Relaxed point defects in AgAl5S8 (Pmma)

Each is one defect in a periodic cell, named by the atoms that it adds and removes. Nearby atoms may have rearranged, and its site needn't be the most stable one. Unless it was free, the lattice is the bulk crystal's, which may come from another functional.

One Ag vacancy (Ag7Al40S64, charge -1), relaxed in r2SCAN+rVV10:
111
Lattice="14.2116 0 0 0 -14.2223 0 7.1058 -7.1112 -10.1629" pbc="T T T"
S 8.881 -16.194 -9.957
S 15.982 -16.093 -10.012
S 15.982 -12.356 -10.015
S 8.883 -9.082 -9.951
S 15.988 -9.095 -9.958
S 8.883 -19.359 -9.942
S 15.988 -19.35 -9.948
S 8.881 -12.247 -9.949
Ag 12.449 -14.238 -8.923
Ag 19.556 -14.24 -8.923
Ag 12.44 -7.127 -8.94
Ag 19.575 -7.129 -8.943
S 7.184 -17.774 -7.659
S 10.568 -17.774 -7.659
S 14.294 -17.771 -7.656
S 17.671 -17.771 -7.656
Al 15.987 -15.935 -7.684
Al 15.986 -12.51 -7.687
S 7.183 -10.667 -7.659
S 10.569 -10.667 -7.659
S 14.295 -10.673 -7.658
S 17.671 -10.674 -7.659
Al 8.881 -15.948 -7.612
Al 8.881 -12.493 -7.608
Al 8.881 -8.827 -7.607
Al 15.99 -8.842 -7.613
Al 8.881 -5.393 -7.603
Al 15.989 -5.381 -7.607
S 7.282 -14.219 -7.403
S 10.481 -14.219 -7.408
S 14.382 -14.221 -7.405
S 17.592 -14.22 -7.41
S 7.277 -7.108 -7.383
S 10.488 -7.108 -7.393
S 14.387 -7.11 -7.408
S 17.592 -7.109 -7.414
Al 5.323 -17.773 -6.38
Al 12.431 -17.773 -6.381
Al 5.322 -10.666 -6.38
Al 12.432 -10.667 -6.381
S 8.879 -15.93 -5.122
S 15.984 -15.932 -5.13
Al 7.1 -14.222 -5.081
Al 10.658 -14.222 -5.082
Al 14.223 -14.221 -5.083
Al 17.746 -14.221 -5.083
S 8.879 -12.52 -5.121
S 15.984 -12.518 -5.13
S 8.88 -8.829 -5.132
S 15.987 -8.82 -5.118
Al 3.557 -7.111 -5.084
Al 14.206 -7.112 -5.084
S 8.88 -5.397 -5.131
S 15.986 -5.409 -5.115
S 5.324 -15.922 -5.047
S 12.433 -15.922 -5.048
S 5.325 -12.515 -5.046
S 12.433 -12.515 -5.046
S 5.332 -8.815 -5.047
S 12.429 -8.815 -5.049
Al 7.112 -7.11 -5.032
Al 10.651 -7.11 -5.042
S 5.332 -5.401 -5.046
S 12.43 -5.402 -5.048
Al 8.88 -10.667 -3.791
Al 15.987 -10.682 -3.782
Al 8.88 -3.56 -3.791
Al 15.988 -3.546 -3.782
S 3.72 -14.224 -2.756
S 6.922 -14.223 -2.762
S 10.83 -14.224 -2.757
S 14.031 -14.224 -2.763
S 3.744 -7.114 -2.758
S 14.013 -7.114 -2.762
S 7.036 -7.109 -2.714
S 10.725 -7.11 -2.723
Al 5.317 -15.953 -2.555
Al 12.435 -15.954 -2.555
Al 5.317 -12.491 -2.551
Al 12.434 -12.492 -2.55
Al 5.396 -8.787 -2.56
Al 12.363 -8.789 -2.563
Al 5.393 -5.434 -2.557
Al 12.365 -5.433 -2.559
S 3.645 -10.659 -2.518
S 7.019 -10.67 -2.52
S 10.743 -10.67 -2.522
S 14.118 -10.66 -2.519
S 3.645 -3.564 -2.519
S 7.018 -3.551 -2.522
S 10.745 -3.552 -2.524
S 14.118 -3.563 -2.519
Ag 1.759 -7.094 -1.259
Ag 1.754 -14.206 -1.24
Ag 8.86 -14.208 -1.232
S 5.341 -12.235 -0.212
S 12.407 -12.234 -0.211
S 5.325 -9.077 -0.227
S 12.427 -9.078 -0.229
S 5.323 -5.148 -0.219
S 12.429 -5.148 -0.22
S 5.343 -1.99 -0.221
S 12.407 -1.993 -0.221
Al 3.557 -10.667 -0.02
Al 14.2 -10.669 -0.02
Al 7.146 -10.611 -0.004
Al 10.608 -10.608 -0.006
Al 3.557 -3.554 -0.02
Al 7.147 -3.615 -0.007
Al 10.607 -3.618 -0.009
Al 14.2 -3.554 -0.019
